Relaxed surfaces of TiNiNa2O4 (P2/c)

Miller indices refer to the conventional cell with roughly a = 5.6 Å, b = 6.0 Å, c = 5.2 Å, beta = 108.1°. A slab's termination, or an adsorbate's site, needn't be the most stable one. Unless it was free, the lattice is the bulk crystal's, which may come from another functional.

A (10-1) slab (24 Na, 12 Ni, 48 O and 12 Ti atoms), relaxed in r2SCAN+U:
96
Lattice="8.771 0 0 0.4528 8.7593 0 0 0 26.0991" pbc="T T F"
Na 4.888 1.499 7.391
Na 2.758 3.703 7.422
O 5.15 4.042 7.42
Na 0.729 5.879 7.391
Na 7.37 8.083 7.422
O 0.991 8.422 7.42
O 7.277 1.625 7.536
O 3.118 6.005 7.536
O 0.447 3.465 7.618
O 5.059 7.845 7.618
Ni 7.15 3.695 7.696
Ni 2.991 8.075 7.696
Ti 0.349 1.503 7.803
O 2.495 1.453 7.841
O 7.107 5.833 7.841
Ti 4.961 5.883 7.803
O 0.5 1.491 9.654
O 7.184 3.817 9.729
O 5.112 5.871 9.654
O 3.025 8.197 9.73
O 4.571 1.307 9.832
Ti 2.705 1.369 9.754
Na 6.862 1.413 9.787
Ni 0.498 3.594 9.755
Na 4.89 3.573 9.787
O 0.412 5.687 9.832
Ti 7.317 5.749 9.754
Na 2.703 5.792 9.787
Na 0.731 7.953 9.787
Ni 5.11 7.973 9.755
O 2.587 3.396 9.969
O 7.199 7.776 9.969
O 2.543 1.481 11.767
O 7.155 5.86 11.767
O 0.578 3.581 11.872
O 5.19 7.96 11.872
O 6.711 1.068 12.041
Na 0.235 1.294 11.969
Ni 4.63 1.293 11.97
Na 6.979 3.446 11.957
Ti 2.48 3.527 11.969
O 2.552 5.447 12.041
Ni 0.471 5.672 11.97
Na 4.847 5.674 11.969
Na 2.82 7.826 11.957
Ti 7.092 7.906 11.969
O 4.566 3.393 12.158
O 0.406 7.772 12.158
O 2.612 3.424 13.941
O 7.224 7.804 13.941
Na 2.331 1.143 14.13
Ni 6.707 1.144 14.129
O 4.626 1.369 14.058
Ti 4.698 3.29 14.131
Na 0.199 3.371 14.142
Ni 2.548 5.524 14.129
Na 6.943 5.523 14.13
O 0.467 5.749 14.058
Ti 0.539 7.67 14.13
Na 4.811 7.75 14.142
O 6.6 3.236 14.227
O 2.441 7.616 14.227
O 8.794 0.956 14.332
O 4.635 5.336 14.332
O 4.591 3.421 16.13
O 0.432 7.8 16.13
Na 4.475 1.024 16.312
O 6.766 1.13 16.268
Ti 8.632 1.068 16.345
Na 2.288 3.244 16.313
Ni 6.68 3.223 16.344
Na 0.316 5.404 16.312
Ti 4.473 5.448 16.345
O 2.607 5.509 16.268
Ni 2.521 7.603 16.344
Na 6.9 7.623 16.313
O 2.066 0.946 16.445
O 8.765 3 16.37
O 6.678 5.325 16.445
O 4.606 7.379 16.37
Ti 2.217 0.934 18.296
O 0.071 0.984 18.258
Ti 6.829 5.313 18.296
O 4.683 5.363 18.258
Ni 8.799 3.121 18.403
Ni 4.64 7.501 18.403
O 6.731 3.352 18.481
O 2.572 7.731 18.481
O 4.06 0.812 18.563
O 8.672 5.192 18.563
Na 6.449 0.938 18.709
O 2.028 2.775 18.679
Na 4.42 3.114 18.677
Na 2.29 5.317 18.709
O 6.64 7.154 18.68
Na 9.032 7.493 18.677

A (121) slab (40 Na, 20 Ni, 80 O and 20 Ti atoms), relaxed in r2SCAN+U:
160
Lattice="8.771 0 0 -1.0411 17.4445 0 0 0 23.9735" pbc="T T F"
Na 5.424 1.124 7.405
Na 7.424 3.264 7.414
Na 0.806 5.405 7.394
Na 2.937 7.596 7.412
Na 4.904 9.846 7.405
Na 6.903 11.986 7.414
Na 0.286 14.127 7.394
Na 2.416 16.318 7.412
O 2.911 1.144 7.464
O 5.112 3.411 7.455
O 7.292 5.722 7.502
O 0.421 7.832 7.545
O 2.39 9.866 7.464
O 4.592 12.133 7.455
O 6.771 14.444 7.502
O -0.099 16.554 7.545
O 7.846 0.868 7.613
O 7.326 9.59 7.613
Ni 3.18 3.202 7.716
Ni 5.235 5.364 7.683
O 5.288 7.516 7.665
Ni 2.66 11.924 7.716
Ni 4.715 14.086 7.683
O 4.767 16.239 7.665
Ti 1.091 1.012 7.821
O 1.009 3.019 7.829
O 3.092 5.332 7.831
Ti 7.187 7.549 7.834
Ti 0.57 9.734 7.821
O 0.489 11.741 7.829
O 2.572 14.055 7.831
Ti 6.666 16.271 7.834
O 1.071 1.095 9.67
Na 5.455 3.13 9.725
Ti 3.173 5.354 9.695
O 5.068 5.426 9.737
O 7.219 7.604 9.674
O 0.55 9.817 9.67
Na 4.934 11.852 9.725
Ti 2.652 14.076 9.695
O 4.547 14.148 9.737
O 6.698 16.326 9.674
Na 3.401 0.947 9.76
Ni 7.706 0.983 9.779
Ti 0.945 3.254 9.835
O 3.001 3.352 9.759
O 1.051 5.14 9.845
Na 7.422 5.29 9.848
Na 0.77 7.429 9.829
Ni 5.112 7.515 9.803
Na 2.881 9.67 9.76
Ni 7.185 9.705 9.779
Ti 0.425 11.976 9.835
O 2.48 12.074 9.759
O 0.53 13.863 9.845
Na 6.901 14.012 9.848
Na 0.249 16.151 9.829
Ni 4.591 16.237 9.803
O 7.818 3.04 9.87
O 7.298 11.763 9.87
O 5.653 0.86 9.989
O 3.038 7.299 9.96
O 5.133 9.582 9.989
O 2.517 16.021 9.96
O 1.003 3.121 11.766
O 3.091 5.42 11.825
O 0.482 11.844 11.766
O 2.57 14.143 11.825
Ti 5.699 0.86 11.904
O 7.618 0.931 11.876
O 5.051 7.581 11.925
Ti 5.178 9.583 11.904
O 7.097 9.653 11.876
O 4.53 16.304 11.925
O 3.653 0.644 12.048
Na 1.234 0.845 11.989
Na 3.307 3.032 11.986
Ni 7.699 3.02 11.974
Ni 1.004 5.206 12
Na 5.396 5.194 11.987
Na 7.469 7.381 11.985
O 3.132 9.367 12.048
Na 0.714 9.567 11.989
Ni 7.178 11.742 11.974
Na 2.787 11.754 11.986
Ni 0.484 13.929 12
Na 4.875 13.916 11.987
Na 6.948 16.103 11.985
O 5.613 2.805 12.149
O 1.086 7.295 12.097
Ti 3.005 7.366 12.07
O 5.092 11.528 12.149
O 0.565 16.017 12.097
Ti 2.484 16.088 12.07
O 7.701 5.104 12.207
O 7.18 13.827 12.207
O 5.666 0.927 14.013
O 3.05 7.366 13.985
O 5.145 9.649 14.013
O 2.529 16.088 13.985
Na 7.933 0.797 14.144
Na 1.281 2.936 14.125
O 7.652 3.085 14.129
Ti 7.758 4.972 14.138
O 0.885 5.185 14.103
Na 7.413 9.519 14.144
Na 0.761 11.658 14.125
O 7.132 11.808 14.129
Ti 7.238 13.694 14.138
O 0.365 13.908 14.103
Ni 3.591 0.711 14.171
O 3.636 2.8 14.237
O 5.703 4.874 14.215
Na 3.249 5.096 14.248
Ni 0.997 7.243 14.194
Na 5.302 7.278 14.214
Ni 3.071 9.433 14.171
O 3.115 11.522 14.237
O 5.182 13.596 14.215
Na 2.728 13.818 14.248
Ni 0.477 15.965 14.194
Na 4.782 16.001 14.214
O 1.485 0.622 14.299
Ti 5.531 2.872 14.279
O 7.633 7.131 14.304
O 0.964 9.344 14.299
Ti 5.01 11.594 14.279
O 7.112 15.853 14.304
Ti 1.517 0.677 16.14
O 5.611 2.893 16.142
O 7.694 5.207 16.145
Ti 0.996 9.399 16.14
O 5.09 11.616 16.142
O 7.174 13.929 16.145
Ti 7.613 7.214 16.153
Ti 7.092 15.936 16.153
O 3.416 0.709 16.308
Ni 3.468 2.862 16.29
Ni 5.523 5.024 16.258
O 2.895 9.432 16.308
Ni 2.948 11.584 16.29
Ni 5.002 13.746 16.258
O 8.282 0.394 16.429
O 0.857 7.358 16.36
O 7.761 9.117 16.429
O 0.337 16.08 16.36
O 1.411 2.504 16.472
O 3.591 4.815 16.518
O 5.792 7.082 16.51
O 0.891 11.226 16.472
O 3.07 13.537 16.518
O 5.272 15.805 16.51
Na 5.766 0.63 16.562
Na 7.897 2.821 16.58
Na 1.28 4.962 16.56
Na 3.279 7.102 16.569
Na 5.246 9.352 16.562
Na 7.376 11.543 16.58
Na 0.759 13.684 16.56
Na 2.758 15.824 16.569

A (011) slab (24 Na, 12 Ni, 48 O and 12 Ti atoms), relaxed in r2SCAN+U:
96
Lattice="8.771 0 0 3.6386 9.9794 0 0 0 25.4623" pbc="T T F"
Na 7.437 2.188 7.282
Na 4.871 7.178 7.282
O 5.105 2.468 7.469
O 11.31 7.458 7.469
O 1.148 1.961 7.592
O 7.353 6.95 7.592
Ni 3.139 2.23 7.672
Ni 9.343 7.22 7.672
Na 9.649 4.046 8.354
Na 7.083 9.036 8.354
O 3.219 3.963 8.546
O 7.121 4.186 8.473
O 9.424 8.953 8.546
O 4.555 9.176 8.473
Ti 5.169 3.881 8.666
Ti 11.374 8.871 8.666
O 7.812 0.818 9.228
Ti 1.056 1.013 9.161
O 5.246 5.808 9.228
Ti 7.261 6.003 9.161
O 3.023 1.084 9.297
O 9.228 6.073 9.297
Na 5.418 0.962 9.366
Na 2.852 5.952 9.366
O 5.186 3.082 10.307
O 11.391 8.072 10.306
O 1.001 2.667 10.384
Ni 3.055 2.94 10.405
Na 7.516 2.93 10.361
O 7.206 7.656 10.384
Na 4.95 7.919 10.361
Ni 9.26 7.929 10.405
O 1.044 0.165 11.224
O 7.249 5.155 11.224
Ni 5.165 4.923 11.329
Na 9.562 4.909 11.255
Na 6.996 9.898 11.255
Ni 11.37 9.913 11.329
O 3.095 4.727 11.457
O 9.3 9.716 11.457
O 7.81 1.748 12.29
Ti 0.986 1.8 12.252
Na 5.42 1.877 12.266
O 3.002 2.061 12.289
O 5.244 6.738 12.29
Ti 7.191 6.789 12.252
Na 2.854 6.867 12.266
O 9.206 7.051 12.289
O 9.861 3.64 13.173
Na 7.442 3.824 13.196
Ti 3.105 3.902 13.211
O 5.052 3.953 13.173
O 7.295 8.63 13.173
Na 4.876 8.814 13.196
Ti 9.31 8.892 13.211
O 11.257 8.943 13.173
O 0.996 0.975 14.006
O 7.201 5.964 14.005
Ni 7.697 0.778 14.133
Ni 5.131 5.768 14.133
O 5.613 0.546 14.239
Na 3.3 0.793 14.207
O 3.047 5.536 14.239
Na 9.505 5.782 14.207
Ni 1.036 2.762 15.058
Na 5.346 2.772 15.101
O 3.09 3.035 15.079
Ni 7.241 7.751 15.058
Na 11.551 7.761 15.101
O 9.295 8.024 15.079
O 7.677 2.619 15.156
O 5.11 7.609 15.156
Na 7.444 4.739 16.096
Na 4.878 9.729 16.096
O 9.839 4.618 16.165
O 5.05 4.884 16.235
O 7.273 9.607 16.165
O 11.255 9.873 16.235
Ti 3.035 4.688 16.302
Ti 9.24 9.678 16.301
Ti 7.693 1.82 16.796
Ti 5.127 6.81 16.796
O 0.873 1.738 16.917
O 7.077 6.728 16.917
O 5.741 1.515 16.989
O 3.175 6.505 16.989
Na 3.214 1.655 17.109
Na 9.418 6.645 17.109
Ni 9.724 3.472 17.791
Ni 7.158 8.461 17.791
O 2.943 3.741 17.871
O 9.148 8.73 17.871
O 7.757 3.233 17.993
O 5.191 8.223 17.993
Na 5.426 3.513 18.18
Na 11.63 8.503 18.18
